Relaxed surfaces of VReS4 (Pmma)

Miller indices refer to the conventional cell with roughly a = 12.1 Å, b = 3.2 Å, c = 5.5 Å. A slab's termination, or an adsorbate's site, needn't be the most stable one. Unless it was free, the lattice is the bulk crystal's, which may come from another functional.

A (100) slab (2 Re, 8 S and 2 V atoms), relaxed in r2SCAN+rVV10:
12
Lattice="3.1119 0 0 0 5.4088 0 0 0 23.7739" pbc="T T F"
S 1.556 0.929 7.282
S 0 3.587 7.278
V 0 1.812 8.795
Re 1.556 4.524 8.797
S 1.556 0.929 10.31
S 0 3.585 10.315
S 0 1.823 13.459
S 1.556 4.48 13.464
Re 1.556 0.885 14.977
V 0 3.597 14.979
S 0 1.822 16.496
S 1.556 4.48 16.492
